Relaxed point defects in Ba6Lu2Al4O15 (P2/c)

Each is one defect in a periodic cell, named by the atoms that it adds and removes. Nearby atoms may have rearranged, and its site needn't be the most stable one. Unless it was free, the lattice is the bulk crystal's, which may come from another functional.

Ba in place of one O atom (Al16Ba25Lu8O59, charge +4), relaxed in r2SCAN:
108
Lattice="7.7887 -5.8698 -0.0074 7.7887 5.8698 -0.0074 -0.5234 0 18.2741" pbc="T T T"
O 1.756 0.013 0.007
O 5.86 -2.839 0.074
O 13.692 -0.026 0.055
O 5.859 3.014 0.102
Al 9.628 -4.391 1.011
Al 9.656 1.466 0.989
Ba 3.71 -1.447 1.176
Ba 7.872 -1.414 1.317
Ba 11.526 -1.47 1.424
Ba 7.807 4.345 1.421
Lu 5.776 -4.372 1.608
Lu 5.727 1.411 1.581
O 3.471 1.444 1.738
O 11.292 1.519 1.71
O 8.114 1.491 1.893
O 8.109 -4.319 1.964
O 5.661 -0.276 3.077
O 13.532 -0.145 3.139
O 5.72 2.802 3.278
O 5.618 -3.003 3.466
O 9.853 -1.142 3.457
O 3.026 -1.526 3.83
Al 4.813 -1.521 4.03
Al 5.846 4.294 4.12
Ba 7.721 -4.846 4.513
Ba 11.493 1.316 4.482
Ba 7.716 1.554 4.512
O 7.666 4.278 4.574
Ba 7.596 -1.71 4.707
Ba 3.917 1.316 4.734
Al 9.493 4.292 5.01
Al 10.451 -1.526 5.051
O 12.245 -1.518 5.231
O 9.72 -3.02 5.669
O 5.288 -1.136 5.664
O 9.631 2.805 5.861
O 1.812 -0.152 5.999
O 9.671 -0.284 6.068
O 7.185 -4.241 7.102
O 7.184 1.444 7.193
O 11.839 1.443 7.396
Lu 9.531 -4.37 7.516
O 4.016 1.528 7.456
Lu 9.573 1.405 7.55
Ba 3.761 -1.476 7.736
Ba 7.513 4.343 7.677
Ba 11.606 -1.443 7.925
Ba 7.44 -1.409 7.954
Al 5.691 -4.378 8.104
Al 5.666 1.464 8.143
O 9.426 3.01 9.033
O 9.469 -2.838 9.065
O 1.596 -0.027 9.072
O 13.588 0.014 9.09
O 5.709 -2.989 9.223
O 5.674 0.032 9.191
O 9.444 -0.019 9.184
O 5.758 2.898 9.192
Al 1.684 -1.45 10.163
Al 9.507 -1.458 10.238
Ba 3.634 1.502 10.678
Ba 11.416 1.508 10.675
Ba 7.74 -4.425 10.837
O 3.323 -1.462 10.799
Lu 5.533 -1.467 10.843
O 11.168 -1.477 10.81
Lu 5.642 4.415 10.809
Ba 7.734 1.462 10.854
O 7.904 -1.538 10.994
O 7.932 4.347 11.028
O 5.554 0.208 12.212
O 13.365 0.229 12.171
O 5.298 -2.84 12.525
O 5.356 3.026 12.483
O 2.057 1.045 12.572
O 9.84 1.011 12.566
Al 5.683 -4.329 13.37
Al 5.682 1.542 13.369
O 7.396 -4.144 13.698
Ba 7.404 -1.348 13.7
Ba 3.484 -1.08 13.718
Ba 11.309 -1.104 13.704
O 7.396 1.702 13.704
Ba 7.388 4.524 13.71
Al 9.107 -4.322 14.038
Al 9.11 1.535 14.039
O 12.749 1.003 14.833
O 4.94 1.056 14.845
O 9.478 -2.84 14.901
O 9.451 3.03 14.9
O 1.424 0.222 15.221
O 9.233 0.215 15.212
O 6.88 -1.541 16.377
O 6.858 4.34 16.403
Ba 7.053 -4.422 16.582
O 3.64 -1.477 16.596
Lu 9.227 -1.463 16.59
O 11.452 -1.462 16.604
Ba 7.052 1.456 16.574
Lu 9.158 4.408 16.583
Ba 3.368 1.521 16.735
Ba 11.165 1.49 16.723
Al 5.306 -1.46 17.18
Al 13.087 -1.451 17.244
O 9.075 -2.982 18.202
O 5.361 -0.023 18.234
O 9.107 0.016 18.246
O 9.063 2.888 18.192

Ba in place of one O atom (Al16Ba25Lu8O59, charge -2), relaxed in r2SCAN:
108
Lattice="7.7887 -5.8698 -0.0074 7.7887 5.8698 -0.0074 -0.5234 0 18.2741" pbc="T T T"
O 13.776 -0.031 -0.001
Al 1.958 1.473 0.915
Al 9.679 1.513 1.142
O 7.854 1.551 1.331
Ba 11.597 -1.532 1.415
O 11.541 1.423 1.406
Ba 7.963 -1.387 1.504
Lu 5.744 1.476 1.532
Ba 7.968 4.328 1.492
Lu 5.887 -4.35 1.58
O 8.154 -4.397 1.644
O 3.541 1.565 1.647
Ba 3.808 -1.503 1.742
O 5.936 -2.719 3.138
O 5.734 3.115 3.122
O 5.86 0.046 3.19
O 13.569 0.094 3.287
O 9.98 -2.012 3.505
O 2.459 -0.433 3.629
Ba 10.88 0.623 3.904
Ba 8.331 -4.617 4.152
Al 6.313 -1.315 4.233
Al 6.06 4.475 4.199
Ba 7.773 1.67 4.298
O 7.807 4.403 4.495
Ba 3.981 1.523 4.644
Al 9.003 -1.616 4.918
Al 9.576 4.382 4.859
Ba 5.417 -3.933 5.42
O 13.07 -1.407 5.729
O 5.327 -1.292 5.704
O 9.876 2.931 5.869
O 9.458 -0.211 5.99
O 9.471 -2.927 6.05
O 1.785 -0.237 6.212
O 7.123 -4.425 7.334
O 7.212 1.539 7.274
Lu 9.511 1.466 7.448
Ba 7.399 4.38 7.443
O 3.997 1.5 7.509
Lu 9.434 -4.432 7.563
Ba 11.421 -1.495 7.604
Ba 7.405 -1.435 7.601
Ba 3.682 -1.403 7.691
O 11.836 1.457 7.663
Al 5.664 1.474 8.153
Al 5.685 -4.462 8.368
O 9.381 -0.028 9.114
O 9.395 2.993 9.063
O 9.383 -2.899 9.159
O 1.576 -0.003 9.237
O 5.7 0.006 9.166
O 13.551 -0.061 9.259
O 5.704 2.847 9.285
O 5.776 -3.033 9.373
Al 9.449 -1.452 10.186
Al 9.432 4.382 10.182
Ba 3.597 1.5 10.618
Ba 11.372 1.493 10.636
O 3.316 -1.502 10.809
O 11.102 -1.456 10.827
Lu 5.576 -1.449 10.819
Ba 7.728 1.451 10.78
Lu 5.575 4.374 10.831
Ba 7.755 -4.427 10.884
O 7.924 -1.475 11.108
O 7.932 4.289 11.136
O 13.337 0.234 12.209
O 5.528 0.252 12.176
O 5.316 -2.808 12.556
O 2.085 1.09 12.588
O 9.873 1.1 12.574
O 5.27 3.061 12.59
Al 5.684 -4.312 13.387
Al 5.678 1.55 13.372
O 7.4 1.717 13.628
O 7.407 -4.146 13.69
Ba 3.474 -1.083 13.697
Ba 11.27 -1.027 13.714
Ba 7.35 -1.298 13.773
Ba 7.361 4.531 13.778
Al 9.096 1.579 14.039
Al 9.118 -4.295 14.052
O 5.001 0.968 14.837
O 9.47 -2.788 14.868
O 12.777 1.037 14.862
O 9.437 3.083 14.852
O 1.461 0.236 15.202
O 9.224 0.244 15.177
O 3.737 -1.51 16.427
O 6.916 -1.481 16.385
O 6.92 4.341 16.385
O 11.505 -1.396 16.488
Lu 1.521 -1.47 16.644
Lu 9.251 -1.408 16.622
Ba 7.108 -4.409 16.668
Ba 3.442 1.503 16.727
Ba 7.139 1.464 16.801
Ba 11.203 1.505 16.867
Al 5.321 -1.458 17.209
Al 13.13 -1.425 17.196
O 9.172 -2.982 18.1
O 5.413 -2.882 18.245
O 1.431 0.016 18.199
O 5.269 -0.028 18.232
O 9.159 0.059 18.21
O 9.2 2.902 18.172
O 5.249 3.022 18.238

Ba in place of one O atom (Al16Ba25Lu8O59, charge +3, atomic moments summing to 0.3 μB), loosely relaxed in r2SCAN:
108
Lattice="7.7887 -5.8698 -0.0074 7.7887 5.8698 -0.0074 -0.5234 0 18.2741" pbc="T T T"
O 13.702 0.031 -0.002
O 6.063 -2.882 0.146
O 6.045 0.033 0.057
O 5.904 3.016 0.063
Al 9.667 -4.389 1.017
Al 9.679 1.486 1.012
Ba 3.84 -1.496 1.539
Ba 11.632 -1.471 1.515
O 3.55 1.479 1.619
O 11.344 1.488 1.62
Ba 7.954 4.449 1.643
Lu 5.817 -4.4 1.669
Ba 7.99 -1.42 1.728
Lu 5.821 1.492 1.658
O 8.15 -4.354 1.921
O 8.148 1.559 1.905
O 5.787 -0.198 3.049
O 13.573 -0.211 3.031
O 5.545 -3.014 3.374
O 2.271 -0.996 3.404
O 10.088 -0.988 3.419
O 5.539 2.854 3.363
Al 5.925 -1.522 4.217
Al 5.915 4.342 4.205
Ba 7.636 -4.509 4.541
O 7.644 -1.696 4.543
Ba 3.741 1.106 4.531
Ba 11.528 1.113 4.536
Ba 7.631 1.362 4.542
O 7.629 4.175 4.549
Al 9.357 -1.52 4.883
Al 9.348 4.346 4.871
O 9.745 -3.008 5.72
O 5.22 -0.991 5.696
O 12.978 -1.003 5.67
O 9.721 2.857 5.723
O 1.697 -0.202 6.054
O 9.478 -0.211 6.064
O 7.125 -4.274 7.186
O 7.121 1.55 7.188
Lu 9.462 -4.369 7.415
Ba 7.315 -1.421 7.437
Lu 9.445 1.481 7.424
Ba 7.283 4.435 7.356
O 3.929 1.49 7.503
O 11.714 1.506 7.457
Ba 3.652 -1.486 7.558
Ba 11.429 -1.487 7.559
Al 5.591 -4.385 8.056
Al 5.601 1.473 8.087
O 9.366 -2.871 9.027
O 1.442 0.063 9.037
O 9.247 3.01 8.956
O 9.353 0.021 9.092
O 13.463 0.027 9.087
O 5.64 -3.02 9.236
O 5.684 0.057 9.164
O 5.65 2.862 9.226
Al 9.351 4.456 9.911
Al 9.402 -1.448 10.07
Ba 11.343 1.388 10.425
O 3.262 -1.402 10.516
Ba 3.562 1.525 10.511
Ba 7.596 -4.39 10.563
Lu 5.512 -1.427 10.725
Lu 13.292 -1.441 10.699
Ba 7.65 1.467 10.663
O 11.041 -1.451 10.784
O 7.855 -1.492 10.961
O 8.067 4.389 11.155
O 13.259 0.248 12.117
O 5.418 0.21 12.266
O 5.302 3.075 12.41
O 5.257 -2.759 12.572
O 9.96 1.296 12.637
Ba 2.314 -1.977 12.754
Al 5.703 -4.313 13.285
Al 5.685 1.626 13.296
O 7.508 -4.3 13.465
Ba 7.692 -1.499 13.503
O 7.417 1.702 13.557
Ba 11.316 -1.054 13.707
Ba 7.03 4.583 13.884
Al 9.181 -4.419 14.031
Al 9.042 1.442 14.112
Ba 4.583 -1.002 14.591
O 1.701 -0.084 14.826
O 12.872 1.032 14.807
O 5.009 1.449 14.884
O 9.394 -3.012 15.04
O 9.211 0.028 15.098
O 9.412 2.849 15.095
O 6.67 -1.494 16.185
O 6.908 4.413 16.421
O 11.476 -1.437 16.579
Ba 7.083 -4.372 16.719
Lu 9.239 -1.463 16.68
Ba 7.111 1.524 16.718
Lu 9.234 4.404 16.675
Ba 11.218 1.462 16.832
O 3.701 -1.473 16.882
Ba 3.417 1.594 16.918
Al 13.13 -1.424 17.279
Al 5.406 -1.456 17.449
O 9.079 -2.954 18.218
O 1.274 0.107 18.16
O 9.075 0.063 18.203
O 9.101 2.907 18.206

Ba in place of one O atom (Al16Ba25Lu8O59, charge +1, atomic moments summing to 0.4 μB), loosely relaxed in r2SCAN:
108
Lattice="7.7887 -5.8698 -0.0074 7.7887 5.8698 -0.0074 -0.5234 0 18.2741" pbc="T T T"
O 13.702 0.017 0.007
O 6.069 0.027 0.099
O 5.898 3.008 0.081
O 6.061 -2.867 0.17
Al 9.668 -4.391 1.014
Al 9.675 1.481 1.013
Ba 3.836 -1.498 1.522
Ba 11.621 -1.476 1.49
O 3.546 1.48 1.643
O 11.339 1.479 1.639
Ba 7.959 4.445 1.618
Lu 5.824 -4.407 1.651
Ba 7.992 -1.423 1.715
Lu 5.81 1.492 1.659
O 8.156 -4.357 1.937
O 8.154 1.564 1.928
O 13.575 -0.217 3.035
O 5.781 -0.2 3.065
O 5.554 -3.027 3.381
O 2.277 -1.012 3.408
O 10.1 -1.003 3.426
O 5.542 2.843 3.383
Al 5.926 -1.532 4.222
Al 5.916 4.339 4.209
Ba 7.641 -4.511 4.543
O 7.647 -1.687 4.541
Ba 3.741 1.099 4.544
Ba 11.534 1.102 4.538
Ba 7.633 1.357 4.548
O 7.63 4.177 4.557
Al 9.36 -1.524 4.89
Al 9.351 4.342 4.877
O 9.735 -3.02 5.709
O 5.211 -1.017 5.7
O 12.973 -1.01 5.672
O 9.727 2.846 5.714
O 1.701 -0.201 6.053
O 9.484 -0.211 6.063
O 7.129 -4.273 7.162
O 7.117 1.548 7.175
Lu 9.47 -4.356 7.433
Lu 9.459 1.478 7.439
O 11.731 1.49 7.446
Ba 7.287 4.445 7.37
Ba 7.322 -1.41 7.484
O 3.935 1.517 7.45
Ba 3.654 -1.477 7.579
Ba 11.436 -1.472 7.607
Al 5.608 -4.376 8.064
Al 5.591 1.497 8.083
O 9.236 3.035 8.923
O 9.371 -2.851 9.021
O 1.425 0.07 9.027
O 9.368 0.039 9.091
O 5.645 0.073 9.13
O 13.506 0.055 9.111
O 5.639 -2.979 9.176
O 5.666 2.902 9.188
Al 9.329 4.464 9.907
Al 9.418 -1.433 10.094
O 3.227 -1.409 10.524
Ba 11.379 1.417 10.485
Ba 7.623 -4.345 10.643
Ba 3.55 1.548 10.603
Lu 5.505 -1.412 10.701
O 11.117 -1.413 10.671
Lu 13.344 -1.436 10.704
Ba 7.644 1.467 10.699
O 7.792 -1.434 10.839
O 7.994 4.389 11.103
O 5.509 0.142 12.279
O 13.181 0.169 12.25
O 5.298 -2.834 12.383
O 5.318 2.971 12.362
O 9.872 1.415 12.537
Ba 2.2 -1.776 12.811
Al 5.683 -4.291 13.29
Al 5.697 1.549 13.327
Ba 7.758 -1.539 13.426
O 7.456 -4.338 13.504
Ba 11.215 -1.362 13.616
O 7.416 1.764 13.639
Al 9.253 -4.422 13.885
Ba 6.954 4.569 13.926
Al 9.082 1.47 14.083
Ba 4.676 -1.258 14.556
O 1.542 -0.045 14.945
O 5.043 1.314 14.917
O 12.827 1.566 14.881
O 9.332 -3.081 15.129
O 9.253 0.041 15.065
O 9.473 2.85 15.106
O 6.744 -1.472 16.263
O 6.9 4.39 16.448
Ba 7.14 -4.347 16.606
Lu 9.209 -1.475 16.643
O 11.478 -1.451 16.582
Lu 1.457 -1.456 16.656
Ba 7.116 1.498 16.687
Ba 11.201 1.45 16.827
Ba 3.384 1.546 16.843
O 3.724 -1.436 16.893
Al 13.122 -1.439 17.288
Al 5.424 -1.443 17.465
O 9.085 -2.943 18.242
O 9.068 0.049 18.22
O 1.284 0.08 18.2
O 9.106 2.907 18.221

Ba in place of one O atom (Al16Ba25Lu8O59, charge -1, atomic moments summing to 0.5 μB), relaxed in r2SCAN:
108
Lattice="7.7887 -5.8698 -0.0074 7.7887 5.8698 -0.0074 -0.5234 0 18.2741" pbc="T T T"
O 6.01 0.025 0.007
O 5.996 3.03 0.049
Al 9.721 1.515 0.845
Al 2.008 1.478 0.929
Ba 11.692 -1.572 1.458
Ba 7.974 -1.465 1.503
O 11.376 1.539 1.518
Lu 5.864 -4.344 1.566
Ba 3.944 -1.384 1.594
O 3.645 1.497 1.624
Ba 7.979 4.427 1.558
O 8.2 -4.343 1.673
Lu 5.942 1.508 1.666
O 8.308 1.543 1.916
O 13.786 -0.048 3.008
O 5.914 -2.768 3.107
O 5.838 -0.034 3.166
O 5.667 3.06 3.222
O 9.919 -1.708 3.393
O 2.16 -1.186 3.4
Ba 10.347 0.826 3.842
Ba 8.183 -4.634 4.215
Al 6.346 -1.402 4.222
Al 5.89 4.516 4.219
Ba 3.849 1.329 4.733
O 7.563 4.333 4.829
Al 8.988 -1.633 4.914
Ba 7.282 1.588 4.976
Al 9.353 4.297 4.969
O 12.54 -0.685 5.326
Ba 5.12 -3.971 5.386
O 5.337 -1.254 5.673
O 9.808 2.781 5.747
O 9.567 -3.017 5.903
O 9.386 -0.268 6.06
O 1.832 -0.233 6.099
O 7.054 -4.422 7.213
Ba 11.484 -1.58 7.447
Lu 9.594 1.406 7.54
Lu 9.386 -4.43 7.56
O 7.407 1.42 7.634
Ba 7.361 4.361 7.622
Ba 3.695 -1.367 7.717
Ba 7.406 -1.427 7.658
O 3.775 1.391 7.705
O 11.838 1.505 7.693
Al 5.598 1.529 8.004
Al 5.695 -4.44 8.346
O 9.457 3.024 9.046
O 9.352 -2.88 9.111
O 5.632 0.017 9.121
O 1.502 -0.024 9.207
O 9.521 -0.031 9.173
O 13.562 -0.033 9.26
O 5.647 2.856 9.265
O 5.807 -3.027 9.372
Al 9.492 -1.469 10.19
Al 9.445 4.39 10.187
Ba 7.699 1.442 10.625
Ba 3.602 1.491 10.554
Ba 11.393 1.502 10.654
O 3.319 -1.472 10.83
Lu 5.581 -1.417 10.788
Lu 5.546 4.367 10.812
Ba 7.759 -4.416 10.872
O 11.103 -1.533 10.912
O 7.924 -1.472 11.052
O 7.923 4.255 11.092
O 13.365 0.246 12.209
O 5.587 0.269 12.176
O 5.357 -2.781 12.552
O 2.093 1.044 12.579
O 9.861 1.028 12.558
O 5.352 3.092 12.6
Al 5.723 -4.288 13.371
Al 5.728 1.571 13.357
O 7.444 -4.128 13.701
Ba 7.449 -1.285 13.675
Ba 11.339 -1.053 13.696
Ba 3.544 -1.037 13.679
O 7.434 1.723 13.735
Ba 7.437 4.549 13.69
Al 9.161 -4.286 14.038
Al 9.157 1.581 14.022
O 5.004 1.029 14.826
O 12.807 1.072 14.848
O 9.538 3.088 14.837
O 9.526 -2.779 14.851
O 1.51 0.279 15.223
O 9.313 0.273 15.209
O 6.96 -1.476 16.339
O 6.95 4.377 16.329
O 3.769 -1.418 16.539
Ba 7.145 -4.39 16.628
O 11.556 -1.467 16.56
Lu 1.522 -1.418 16.595
Lu 9.3 -1.432 16.587
Ba 7.127 1.481 16.566
Ba 3.501 1.514 16.773
Ba 11.271 1.543 16.75
Al 5.406 -1.407 17.216
Al 5.414 4.442 17.222
O 9.239 -2.978 18.117
O 9.104 2.895 18.059
O 1.441 0.008 18.228
O 9.151 0.026 18.197
O 13.248 0.023 18.225
O 5.443 -2.841 18.251

Ba in place of one Lu atom (Al16Ba25Lu7O60, charge -1), relaxed in r2SCAN:
108
Lattice="7.7887 -5.8698 -0.0074 7.7887 5.8698 -0.0074 -0.5234 0 18.2741" pbc="T T T"
O 5.945 -0.023 -0.006
O 9.623 -0.017 0.002
O 13.716 -0.025 -0.011
O 5.94 -2.886 0.061
O 5.894 2.986 0.079
Al 1.897 1.437 0.989
Al 9.687 1.441 1.014
Ba 3.854 -1.526 1.452
Ba 7.926 -1.454 1.594
Ba 11.587 -1.488 1.578
Lu 5.793 1.447 1.624
Lu 13.59 1.435 1.605
O 3.541 1.456 1.645
O 11.367 1.498 1.59
Ba 7.943 4.374 1.607
O 8.133 -4.36 1.834
O 8.109 1.547 1.839
O 5.806 -0.265 3.03
O 13.599 -0.255 3.037
O 5.652 -3.071 3.321
O 2.282 -1.219 3.337
O 5.568 2.809 3.334
O 9.975 -0.578 3.375
Al 5.971 -1.596 4.203
Al 5.944 4.279 4.218
Ba 7.78 -4.558 4.439
O 7.684 -1.647 4.547
Ba 7.74 1.281 4.496
O 7.655 4.082 4.539
Ba 3.861 0.972 4.588
Ba 11.726 1.149 4.71
Al 9.43 -1.457 4.77
Al 9.39 4.169 4.837
O 9.946 -3.069 5.068
O 5.185 -1.217 5.687
O 12.993 -1.102 5.688
O 9.738 2.668 5.686
O 1.787 -0.425 6.005
O 9.545 -0.381 6.19
O 6.78 -4.234 6.893
O 7.237 1.498 7.225
O 4.206 1.566 7.288
Ba 9.408 -4.21 7.37
Ba 7.268 -1.421 7.46
Lu 9.467 1.418 7.541
Ba 7.387 4.432 7.451
O 11.665 1.46 7.593
Ba 11.521 -1.487 7.693
Ba 3.62 -1.449 7.674
Al 5.715 1.485 8.125
Al 13.347 1.481 8.11
O 5.683 0.016 9.142
O 13.538 0.013 9.112
O 9.346 3.008 9.055
O 9.348 0.042 9.219
O 5.719 -3.011 9.253
O 1.541 -0.036 9.262
O 5.731 2.868 9.26
O 9.389 -2.812 9.36
Al 9.413 4.378 10.203
Al 9.432 -1.358 10.293
Ba 3.56 1.507 10.596
Ba 11.38 1.512 10.625
Ba 7.734 -4.396 10.812
O 3.298 -1.526 10.84
Lu 5.568 -1.446 10.783
Ba 7.688 1.473 10.818
Lu 5.587 4.429 10.786
O 11.126 -1.351 10.883
O 7.875 -1.402 11.177
O 7.905 4.281 11.152
O 5.495 0.242 12.199
O 13.355 0.243 12.195
O 5.332 -2.805 12.541
O 5.314 3.066 12.54
O 2.091 1.075 12.608
O 9.855 1.075 12.594
Al 5.688 -4.307 13.373
Al 5.654 1.558 13.37
O 7.404 -4.162 13.726
Ba 3.479 -1.078 13.687
Ba 11.284 -1.057 13.693
O 7.378 1.688 13.719
Ba 7.364 4.534 13.741
Ba 7.353 -1.319 13.751
Al 9.12 -4.31 14.066
Al 9.098 1.556 14.061
O 12.745 1.051 14.841
O 9.472 -2.813 14.904
O 4.943 1.039 14.854
O 9.452 3.055 14.893
O 1.456 0.227 15.239
O 9.241 0.236 15.238
O 6.906 -1.541 16.379
O 6.885 4.319 16.381
Ba 7.084 -4.429 16.648
O 3.709 -1.494 16.598
Lu 9.242 -1.467 16.646
O 11.488 -1.482 16.588
Lu 9.231 4.392 16.638
Ba 7.086 1.45 16.659
Ba 3.417 1.489 16.795
Ba 11.203 1.48 16.795
Al 5.36 -1.473 17.25
Al 5.339 4.394 17.267
O 9.118 -3.016 18.174
O 9.107 2.837 18.159
O 1.314 -0.016 18.253

Lu in place of one O atom (Al16Ba24Lu9O59, charge +1, atomic moments summing to 0.9 μB), relaxed in r2SCAN:
108
Lattice="7.7887 -5.8698 -0.0074 7.7887 5.8698 -0.0074 -0.5234 0 18.2741" pbc="T T T"
O 5.973 -0.071 0.039
O 5.966 -2.935 0.053
O 1.797 -0.019 0.056
O 5.9 2.935 0.075
Al 9.697 1.41 1.033
Al 9.643 -4.435 1.068
Ba 3.848 -1.575 1.53
Ba 11.628 -1.544 1.498
Lu 13.601 1.407 1.596
Ba 7.947 4.368 1.649
Ba 7.951 -1.494 1.66
O 3.542 1.434 1.665
Lu 5.833 1.423 1.664
O 11.34 1.44 1.691
O 8.111 -4.371 1.938
O 8.146 1.47 1.91
O 13.586 -0.263 3.013
O 5.785 -0.248 3.058
O 5.576 -3.063 3.338
O 10.101 -1.073 3.422
O 2.293 -1.032 3.426
O 5.574 2.804 3.374
Al 5.931 -1.579 4.214
Al 5.935 4.306 4.214
Ba 11.546 1.07 4.534
Ba 7.64 -4.549 4.564
O 7.649 -1.723 4.552
Ba 3.753 1.068 4.569
Ba 7.641 1.327 4.569
O 7.65 4.147 4.558
Al 9.364 -1.56 4.9
Al 9.366 4.319 4.897
O 5.203 -1.077 5.691
O 13.006 -1.024 5.678
O 9.74 2.819 5.718
O 9.727 -3.044 5.757
O 1.71 -0.235 6.091
O 9.495 -0.219 6.054
O 7.178 -4.334 7.194
O 7.136 1.572 7.215
O 3.957 1.482 7.427
Lu 9.483 1.482 7.448
Lu 9.496 -4.4 7.493
Ba 7.34 -1.443 7.459
O 11.757 1.483 7.451
Ba 7.353 4.413 7.473
Ba 3.667 -1.468 7.641
Ba 11.459 -1.489 7.613
Al 5.64 -4.411 8.061
Al 5.591 1.47 8.104
O 9.393 -2.855 9.047
O 9.374 3.025 9.017
O 5.672 0.019 9.102
O 9.349 0.03 9.062
O 13.501 0.013 9.094
O 5.697 -3.003 9.166
O 1.555 0.023 9.153
O 5.611 2.835 9.251
Al 9.431 -1.415 10.086
Al 9.4 4.423 10.146
Ba 11.388 1.618 10.409
Ba 7.662 -4.371 10.678
Lu 5.573 -1.428 10.704
O 11.106 -1.308 10.689
Ba 3.508 1.487 10.71
Ba 7.703 1.484 10.676
Lu 5.566 4.425 10.702
O 3.295 -1.461 10.758
O 7.887 -1.398 10.963
O 7.817 4.301 10.972
O 13.376 0.235 12.128
O 5.492 0.113 12.234
O 5.475 -2.857 12.352
O 9.909 1.644 12.553
O 5.102 2.938 12.593
Ba 11.145 -0.418 13.219
Al 5.803 -4.294 13.275
Al 5.725 1.425 13.312
O 7.522 -4.284 13.595
Ba 7.555 -1.516 13.618
O 7.391 1.638 13.615
Ba 3.501 -1.479 13.725
Ba 7.331 4.502 13.716
Al 1.473 1.373 13.972
Al 9.052 1.614 14.066
Lu 3.745 2.933 14.456
O 12.734 1.357 14.743
O 4.966 1.306 14.902
O 9.284 0.159 15.075
O 9.368 2.962 15.085
O 9.419 -3.077 15.167
O 1.431 0.074 15.22
O 6.924 -1.517 16.349
O 11.535 -1.728 16.396
O 6.919 4.305 16.43
Ba 7.125 -4.443 16.566
O 3.728 -1.503 16.631
Lu 9.196 -1.507 16.655
Ba 7.121 1.429 16.695
Lu 9.165 4.371 16.697
Ba 11.212 1.497 16.781
Ba 3.359 1.216 17.083
Al 5.342 4.325 17.229
Al 5.393 -1.514 17.27
O 9.107 -3.024 18.237
O 13.083 -0.068 18.205
O 9.135 -0.017 18.244
O 9.116 2.828 18.24

Lu in place of one O atom (Al16Ba24Lu9O59, charge +3), loosely relaxed in r2SCAN:
108
Lattice="7.7887 -5.8698 -0.0074 7.7887 5.8698 -0.0074 -0.5234 0 18.2741" pbc="T T T"
O 5.78 2.969 0.011
O 5.82 -2.866 0.086
O 5.82 -0.041 0.131
O 13.606 -0.077 0.151
Al 9.657 -4.357 0.818
Al 9.656 1.447 1.003
Ba 3.723 -1.5 1.285
Ba 7.828 4.309 1.309
Ba 11.465 -1.471 1.423
O 8.084 -4.334 1.647
Ba 7.816 -1.431 1.603
Lu 5.696 1.539 1.643
Lu 5.82 -4.346 1.666
O 11.262 1.432 1.817
O 3.349 1.534 1.834
O 8.056 1.515 1.809
O 5.792 3.401 3.029
O 5.582 -2.656 3.166
O 5.652 0.189 3.418
O 9.862 -1.147 3.481
O 13.998 0.501 3.698
Ba 1.51 1.045 3.841
O 3.194 -1.211 3.945
Al 4.965 -1.27 4.106
O 8.129 4.333 4.126
Al 6.372 4.649 4.176
Ba 7.88 1.294 4.418
Ba 11.377 0.79 4.567
Lu 6.514 -3.456 5.034
Al 9.151 -1.742 4.977
Al 9.654 4.217 5.018
Ba 4.546 2.079 5.087
O 13.263 -1.455 5.649
O 5.449 -1.772 5.72
O 10.002 -3.072 5.789
O 9.745 2.669 5.761
O 9.379 -0.331 6.09
O 1.781 -0.329 6.181
O 7.014 -4.27 7.002
O 7.038 1.503 7.085
O 11.726 1.352 7.443
Lu 1.746 1.43 7.501
Lu 9.451 1.412 7.541
O 3.994 1.423 7.573
Ba 7.401 4.408 7.557
Ba 7.396 -1.416 7.731
Ba 3.725 -1.507 7.759
Ba 11.486 -1.441 7.763
Al 13.379 1.451 8.108
Al 5.658 1.459 8.21
O 9.377 -2.859 9.01
O 9.367 3.012 9.005
O 1.536 0.004 9.138
O 13.543 0.002 9.102
O 5.66 -3.02 9.205
O 5.734 0.006 9.197
O 9.341 -0.016 9.162
O 5.724 2.884 9.236
Al 9.411 4.411 10.144
Al 9.429 -1.482 10.174
Ba 3.587 1.498 10.648
Ba 11.362 1.489 10.64
O 3.294 -1.482 10.749
O 11.106 -1.48 10.741
Ba 7.699 -4.426 10.82
Lu 5.549 -1.483 10.808
Lu 5.587 4.413 10.784
Ba 7.707 1.457 10.855
O 7.891 -1.573 11.055
O 7.903 4.321 11.076
O 5.524 0.212 12.184
O 13.305 0.227 12.17
O 5.258 -2.835 12.519
O 5.279 3.037 12.497
O 9.822 1.045 12.566
O 2.033 1.06 12.57
Al 5.651 1.545 13.345
Al 5.64 -4.327 13.358
O 7.352 -4.146 13.696
Ba 7.332 -1.337 13.72
Ba 3.45 -1.078 13.661
Ba 11.235 -1.086 13.663
O 7.363 1.736 13.684
Ba 7.313 4.533 13.726
Al 9.065 -4.313 14.026
Al 9.073 1.562 14.029
O 4.956 1.009 14.826
O 12.733 1.009 14.836
O 9.427 -2.828 14.891
O 9.439 3.049 14.884
O 1.397 0.224 15.199
O 9.187 0.252 15.204
O 6.843 -1.486 16.415
O 11.432 -1.413 16.541
O 6.856 4.385 16.474
Ba 7.019 -4.406 16.592
O 3.659 -1.456 16.598
Lu 9.178 -1.419 16.582
Ba 7.033 1.437 16.616
Lu 9.208 4.417 16.564
Ba 3.381 1.53 16.66
Ba 11.161 1.487 16.728
Al 13.038 -1.44 17.241
Al 5.295 -1.439 17.267
O 9.14 -2.932 18.111
O 1.362 0.017 18.201
O 9.13 2.882 18.204
O 9.079 0.017 18.255
